Relaxed structures: Im-3m Li(100) on P63/mmc NiAs(10-11)

7 cells of Li(100) on 4 of NiAs(10-11), with [02-1] along [01-1-1]; the film is strained by +2.8% and −2.6% in the plane and +0.3% along its normal. The learned potential PET-MAD placed the film on the substrate, for up to three pairs of terminations. DFT then relaxed up to 6 Å on each side of the interface, with the rest of the substrate held and the rest of the film rigid, and the same atoms of each slab alone.

The interface (As40Li49Ni40), relaxed in r2SCAN+rVV10:
129
Lattice="-5.3902 5.8887 0 -8.9837 -5.8887 0 0 0 38.4" pbc="T T F"
Ni -10.78 -2.057 7.647
Ni -7.186 -2.057 7.647
Ni -3.593 -2.057 7.647
Ni -5.389 3.831 7.647
As -8.982 -5.787 8.073
As -10.778 0.102 8.073
As -7.185 0.102 8.073
As -3.591 0.102 8.073
Ni -7.185 -4.389 8.592
Ni -8.982 1.499 8.592
Ni -5.388 1.499 8.592
Ni -1.795 1.499 8.592
As -8.984 -2.863 8.683
As -5.391 -2.863 8.683
As -7.188 3.025 8.683
As -3.594 3.025 8.683
Ni -12.582 -0.666 9.75
Ni -8.988 -0.666 9.75
Ni -5.395 -0.666 9.75
Ni -1.801 -0.666 9.75
As -7.185 -4.459 10.927
As -8.982 1.429 10.927
As -5.389 1.429 10.927
As -1.795 1.429 10.927
Ni -8.981 -2.805 11.084
Ni -5.388 -2.805 11.084
Ni -7.184 3.084 11.084
Ni -3.591 3.084 11.084
As -10.78 -1.189 11.281
As -7.187 -1.189 11.281
As -3.594 -1.189 11.281
As -5.39 4.699 11.281
Ni -8.984 -4.934 12.4
Ni -10.78 0.955 12.4
Ni -7.187 0.955 12.4
Ni -3.593 0.955 12.4
As -8.984 -2.776 13.501
As -5.39 -2.776 13.501
As -7.187 3.112 13.501
As -3.593 3.112 13.501
Ni -10.78 -1.167 13.721
Ni -7.187 -1.167 13.721
Ni -3.593 -1.167 13.721
Ni -5.39 4.721 13.721
As -12.577 0.442 13.941
As -8.984 0.442 13.941
As -5.39 0.442 13.941
As -1.797 0.442 13.941
Ni -10.788 -3.296 15.019
Ni -7.195 -3.297 15.018
Ni -8.991 2.588 15.017
Ni -5.396 2.591 15.017
As -10.776 -1.124 16.149
As -3.585 -1.136 16.148
As -5.382 4.763 16.142
As -7.184 -1.135 16.153
Ni -12.581 0.502 16.392
Ni -8.981 0.495 16.395
Ni -5.388 0.487 16.377
Ni -1.797 0.496 16.387
As -8.989 -3.776 16.527
As -10.783 2.11 16.527
As -7.185 2.105 16.524
As -3.596 2.106 16.525
Ni -12.567 -1.646 17.674
Ni -8.981 -1.649 17.688
Ni -5.378 -1.649 17.691
Ni -7.166 4.238 17.674
As -12.579 0.519 18.837
As -8.978 0.511 18.84
As -5.382 0.514 18.805
As -1.784 0.505 18.827
Ni -8.99 -3.889 18.902
Ni -10.775 1.996 18.897
Ni -7.174 1.999 18.897
Ni -3.59 1.999 18.896
As -10.8 -2.35 19.197
As -7.194 -2.36 19.187
As -8.956 3.524 19.177
As -5.369 3.561 19.194
Li -3.577 -0.063 20.416
Li -10.797 -0.029 20.482
Li -7.156 -0.028 20.466
Li -5.371 5.844 20.499
Li -9.031 -1.908 20.819
Li -5.374 -1.919 20.765
Li -7.173 3.947 20.885
Li -12.546 -1.973 20.982
Li -8.97 1.85 21.145
Li -1.808 1.778 21.122
Li -5.387 1.86 21.056
Li -7.185 -4.009 21.175
Li -7.399 -1.196 23.025
Li -4.74 -0.194 22.992
Li -10.24 -0.15 23.485
Li -5.337 -3.059 23.593
Li -13.465 -0.43 23.563
Li -7.08 1.605 23.647
Li -9.24 -3.339 23.733
Li -2.184 -1.165 23.694
Li -3.487 2.262 23.768
Li -6.955 -4.305 25.719
Li -11.318 -1.781 25.719
Li -7.981 -0.94 25.719
Li -4.645 -0.099 25.719
Li -1.308 0.742 25.719
Li -9.008 2.425 25.719
Li -5.671 3.266 25.719
Li -9.138 -3.04 27.407
Li -5.801 -2.199 27.407
Li -2.465 -1.357 27.407
Li -13.501 -0.516 27.407
Li -10.165 0.325 27.407
Li -6.828 1.166 27.407
Li -3.491 2.007 27.407
Li -6.957 -4.295 29.086
Li -11.321 -1.771 29.086
Li -7.984 -0.93 29.086
Li -4.647 -0.089 29.086
Li -1.31 0.753 29.086
Li -9.011 2.435 29.086
Li -5.674 3.276 29.086
Li -9.142 -3.03 30.936
Li -5.806 -2.189 30.936
Li -2.469 -1.348 30.936
Li -13.506 -0.506 30.936
Li -10.169 0.335 30.936
Li -6.832 1.176 30.936
Li -3.495 2.017 30.936

The strained slab of Im-3m Li(100) alone (Li49), relaxed in r2SCAN+rVV10:
49
Lattice="-5.3902 5.8887 0 -8.9837 -5.8887 0 0 0 24" pbc="T T F"
Li -9.154 -3.093 6.811
Li -5.808 -2.252 6.791
Li -2.46 -1.398 6.798
Li -13.487 -0.571 6.838
Li -10.164 0.273 6.825
Li -6.846 1.125 6.808
Li -3.513 1.967 6.818
Li -7.972 -0.995 8.645
Li -4.653 -0.158 8.641
Li -6.957 -4.335 8.657
Li -11.322 -1.836 8.662
Li -1.321 0.691 8.655
Li -9.008 2.396 8.651
Li -5.692 3.214 8.662
Li -9.138 -3.092 10.32
Li -5.8 -2.254 10.33
Li -2.47 -1.412 10.329
Li -13.503 -0.574 10.315
Li -10.159 0.271 10.31
Li -6.833 1.102 10.321
Li -3.502 1.945 10.32
Li -6.955 -4.363 11.991
Li -11.318 -1.84 11.991
Li -7.981 -0.998 11.991
Li -4.644 -0.157 11.991
Li -1.308 0.684 11.991
Li -9.008 2.367 11.991
Li -5.671 3.208 11.991
Li -9.138 -3.098 13.68
Li -5.801 -2.257 13.68
Li -2.464 -1.416 13.68
Li -13.501 -0.574 13.68
Li -10.165 0.267 13.68
Li -6.828 1.108 13.68
Li -3.491 1.949 13.68
Li -6.957 -4.353 15.359
Li -11.32 -1.829 15.359
Li -7.984 -0.988 15.359
Li -4.647 -0.147 15.359
Li -1.31 0.694 15.359
Li -9.01 2.377 15.359
Li -5.674 3.218 15.359
Li -9.142 -3.088 17.209
Li -5.806 -2.247 17.209
Li -2.469 -1.406 17.209
Li -13.506 -0.565 17.209
Li -10.169 0.277 17.209
Li -6.832 1.118 17.209
Li -3.495 1.959 17.209

The interface (As40Li49Ni40), relaxed in r2SCAN+rVV10:
129
Lattice="-5.3902 5.8887 0 -8.9837 -5.8887 0 0 0 36" pbc="T T F"
As -8.985 -5.824 6.564
As -10.782 0.065 6.564
As -7.189 0.065 6.564
As -3.595 0.065 6.564
Ni -7.189 -4.292 7.016
As -8.985 -2.829 6.955
As -5.391 -2.829 6.955
Ni -8.986 1.597 7.016
Ni -5.392 1.597 7.016
Ni -1.798 1.597 7.016
As -7.188 3.06 6.955
As -3.594 3.06 6.955
Ni -12.581 -0.663 8.067
Ni -8.987 -0.663 8.067
Ni -5.394 -0.663 8.067
Ni -1.8 -0.663 8.067
As -7.186 -4.453 9.275
As -8.983 1.436 9.275
As -5.389 1.436 9.275
As -1.796 1.436 9.275
Ni -8.983 -2.824 9.406
Ni -5.389 -2.824 9.406
Ni -7.186 3.064 9.406
Ni -3.593 3.064 9.406
As -10.781 -1.17 9.569
As -7.187 -1.17 9.569
As -3.594 -1.17 9.569
As -5.391 4.718 9.569
Ni -8.985 -4.93 10.783
Ni -10.782 0.958 10.783
Ni -7.189 0.958 10.783
Ni -3.595 0.958 10.783
As -8.984 -2.776 11.827
As -5.39 -2.776 11.827
As -7.187 3.112 11.827
As -3.593 3.112 11.827
Ni -10.78 -1.167 12.047
Ni -7.187 -1.167 12.047
Ni -3.593 -1.167 12.047
Ni -5.39 4.721 12.047
As -12.577 0.442 12.267
As -8.984 0.442 12.267
As -5.39 0.442 12.267
As -1.797 0.442 12.267
Ni -7.203 -3.316 13.341
Ni -5.388 2.593 13.345
Ni -10.786 -3.301 13.35
Ni -8.968 2.614 13.375
As -10.734 -1.17 14.474
As -7.186 -1.196 14.478
As -3.611 -1.115 14.472
Ni -8.948 0.427 14.592
As -5.388 4.695 14.605
Ni -12.559 0.431 14.69
Ni -5.423 0.463 14.708
Ni -1.79 0.454 14.683
As -10.778 2.076 14.841
As -8.98 -3.775 14.86
As -7.158 2.131 14.92
As -3.609 2.095 14.852
Ni -12.417 -1.706 16.029
Ni -5.407 -1.705 15.993
Ni -8.952 -1.649 16.134
Ni -7.326 4.235 16.051
As -8.908 0.674 16.884
As -12.376 0.457 17.148
Ni -8.947 -3.97 17.243
As -5.516 0.344 17.217
As -1.881 0.483 17.209
Ni -3.686 1.99 17.183
Ni -10.722 2.079 17.3
Ni -7.095 2.086 17.385
Ni -5.339 5.242 17.371
As -10.746 -2.455 17.605
As -7.184 -2.468 17.647
As -3.605 -2.299 17.643
Ni -10.427 -0.292 18.246
Ni -7.502 -0.325 18.3
As -5.252 3.228 18.337
Ni -3.677 -0.122 18.457
Li -12.557 -1.121 19.099
Li -7.219 4.33 19.139
Li -8.951 -2.255 19.345
Li -9.041 1.535 19.326
Li -5.425 -1.737 19.351
Li -9.486 -5.189 19.636
Li -6.596 -4.274 19.624
Li -5.898 1.216 19.604
Li -2.932 2.134 19.553
Li -10.594 -0.874 20.834
Li -7.578 -0.395 20.986
Li -5.105 3.599 20.982
Li -3.778 -0.013 21.054
Li -8.139 3.002 21.443
Li -8.533 -2.885 22.396
Li -12.839 0.053 22.45
Li -2.705 2.531 22.532
Li -5.357 -1.927 22.568
Li -1.523 -0.616 22.595
Li -9.584 0.89 22.724
Li -6.023 1.486 22.741
Li -9.605 -4.684 24.382
Li -6.269 -3.843 24.382
Li -10.632 -1.319 24.382
Li -7.295 -0.478 24.382
Li -3.959 0.363 24.382
Li -8.322 2.887 24.382
Li -4.985 3.728 24.382
Li -8.452 -2.578 26.071
Li -5.115 -1.737 26.071
Li -1.779 -0.896 26.071
Li -12.816 -0.054 26.071
Li -9.479 0.787 26.071
Li -6.142 1.628 26.071
Li -2.805 2.469 26.071
Li -9.608 -4.674 27.75
Li -6.271 -3.833 27.75
Li -10.635 -1.309 27.75
Li -7.298 -0.468 27.75
Li -3.961 0.373 27.75
Li -8.325 2.897 27.75
Li -4.988 3.738 27.75
Li -8.456 -2.568 29.6
Li -5.12 -1.727 29.6
Li -1.783 -0.886 29.6
Li -12.82 -0.045 29.6
Li -9.483 0.797 29.6
Li -6.146 1.638 29.6
Li -2.81 2.479 29.6
